Relaxed structures: F-43m YNiSb(100) on Fm-3m ScN(100)

2 cells of YNiSb(100) on 4 of ScN(100), with [001] along [011]; the film is strained by +0.9% and +0.9% in the plane and −0.2% along its normal. The learned potential PET-MAD placed the film on the substrate, for up to three pairs of terminations. DFT then relaxed up to 6 Å on each side of the interface, with the rest of the substrate held and the rest of the film rigid, and the same atoms of each slab alone.

The interface (40 N, 14 Ni, 14 Sb, 40 Sc and 14 Y atoms), relaxed in r2SCAN+rVV10:
122
Lattice="6.3688 0 0 0 6.3688 0 0 0 57.6" pbc="T T F"
Sc 1.592 1.591 7.142
Sc 4.777 1.591 7.142
N 0 3.183 7.115
N 3.185 3.183 7.115
Sc 1.592 4.775 7.142
Sc 4.777 4.775 7.142
N 0 6.367 7.115
N 3.185 6.367 7.115
Sc 0.003 0 9.315
Sc 3.187 0 9.315
N 1.591 1.591 9.299
N 4.775 1.591 9.299
Sc 0.003 3.185 9.315
Sc 3.187 3.185 9.315
N 1.591 4.775 9.299
N 4.775 4.775 9.299
N 0 0 11.534
N 3.184 0 11.534
Sc 1.592 1.592 11.534
Sc 4.777 1.592 11.534
N 0 3.184 11.534
N 3.184 3.184 11.534
Sc 1.592 4.777 11.534
Sc 4.777 4.777 11.534
Sc 0 0 13.786
Sc 3.184 0 13.786
N 1.592 1.592 13.786
N 4.777 1.592 13.786
Sc 0 3.184 13.786
Sc 3.184 3.184 13.786
N 1.592 4.777 13.786
N 4.777 4.777 13.786
N 0 0 16.038
N 3.184 0 16.038
Sc 1.592 1.592 16.038
Sc 4.777 1.592 16.038
N 0 3.184 16.038
N 3.184 3.184 16.038
Sc 1.592 4.777 16.038
Sc 4.777 4.777 16.038
Sc 0 0 18.29
Sc 3.184 0 18.29
N 1.592 1.592 18.29
N 4.777 1.592 18.29
Sc 0 3.184 18.29
Sc 3.184 3.184 18.29
N 1.592 4.777 18.29
N 4.777 4.777 18.29
N 0 0 20.541
N 3.184 0 20.541
Sc 1.592 1.592 20.541
Sc 4.777 1.592 20.541
N 0 3.184 20.541
N 3.184 3.184 20.541
Sc 1.592 4.777 20.541
Sc 4.777 4.777 20.541
Sc 0.002 0.002 22.787
Sc 3.184 0.001 22.76
N 1.592 1.592 22.788
N 4.777 1.592 22.776
Sc 0.001 3.184 22.76
Sc 3.182 3.182 22.787
N 1.592 4.777 22.776
N 4.777 4.777 22.781
N 0.003 0.003 25.019
N 3.183 0.001 25.032
Sc 1.592 1.592 25.017
Sc 4.777 1.592 25.018
N 0.001 3.184 25.032
N 3.181 3.181 25.019
Sc 1.592 4.777 25.017
Sc 4.777 4.777 24.998
Sc 6.342 3.211 27.132
Sc 3.211 6.342 27.132
N 4.776 1.593 27.203
N 1.592 4.777 27.203
N 4.776 4.776 27.209
N 1.592 1.592 27.258
Sc 3.196 3.196 27.304
Sc 6.357 6.357 27.304
Ni 1.59 1.592 29.121
Sb 0.059 0.062 30.607
Sb 3.119 3.122 30.607
Y 6.284 3.266 30.591
Y 3.263 6.287 30.592
Ni 4.774 1.592 32.171
Ni 1.589 4.776 32.171
Y 0.003 0.006 33.738
Y 3.175 3.178 33.738
Sb 6.357 3.193 33.726
Sb 3.19 6.36 33.726
Ni 1.589 1.592 35.3
Ni 4.773 4.776 35.3
Y 3.181 0 36.875
Sb 6.366 0 36.875
Sb 3.181 3.184 36.875
Y 6.366 3.184 36.875
Ni 4.773 1.592 38.449
Ni 1.589 4.776 38.449
Sb 3.181 0 40.024
Y 6.366 0 40.024
Y 3.181 3.184 40.024
Sb 6.366 3.184 40.024
Ni 1.589 1.592 41.598
Ni 4.773 4.776 41.598
Y 3.181 0 43.173
Sb 6.366 0 43.173
Sb 3.181 3.184 43.173
Y 6.366 3.184 43.173
Ni 4.773 1.592 44.748
Ni 1.589 4.776 44.748
Y 6.364 0.005 46.307
Sb 0.004 3.189 46.304
Y 3.187 3.18 46.308
Sb 3.178 6.362 46.305
Ni 1.591 1.594 47.862
Ni 4.777 4.779 47.861
Y 0.065 3.249 49.421
Y 3.124 6.309 49.423
Sb 6.362 0.009 49.478
Sb 3.192 3.181 49.477
Ni 4.775 1.593 50.565

The strained slab of F-43m YNiSb(100) alone (14 Ni, 14 Sb and 14 Y atoms), relaxed in r2SCAN+rVV10:
42
Lattice="6.3688 0 0 0 6.3688 0 0 0 34.56" pbc="T T F"
Ni 1.589 1.589 6.779
Sb 0 0.003 7.82
Sb 3.176 3.178 7.82
Y 6.294 3.254 7.868
Y 3.251 6.296 7.868
Ni 4.774 1.59 9.449
Ni 1.589 4.774 9.449
Y 0.006 0.006 10.987
Y 3.174 3.175 10.986
Sb 6.359 3.19 10.988
Sb 3.189 6.36 10.988
Ni 1.591 1.59 12.555
Ni 4.775 4.774 12.555
Sb 3.183 3.182 14.13
Y 6.367 3.182 14.13
Y 3.183 6.366 14.13
Sb 6.367 6.366 14.13
Ni 4.775 1.59 15.704
Ni 1.591 4.774 15.704
Y 3.183 3.182 17.279
Sb 6.367 3.182 17.279
Sb 3.183 6.366 17.279
Y 6.367 6.366 17.279
Ni 1.591 1.59 18.854
Ni 4.775 4.774 18.854
Sb 3.183 3.182 20.428
Y 6.367 3.182 20.428
Y 3.183 6.366 20.428
Sb 6.367 6.366 20.428
Ni 4.775 1.59 22.003
Ni 1.591 4.774 22.003
Y 6.366 0.003 23.562
Sb 0.005 3.187 23.559
Y 3.189 3.178 23.563
Sb 3.18 6.359 23.56
Ni 1.593 1.592 25.117
Ni 4.778 4.777 25.116
Sb 6.364 0.007 26.734
Y 0.066 3.247 26.676
Sb 3.194 3.179 26.732
Y 3.125 6.307 26.678
Ni 4.777 1.591 27.82
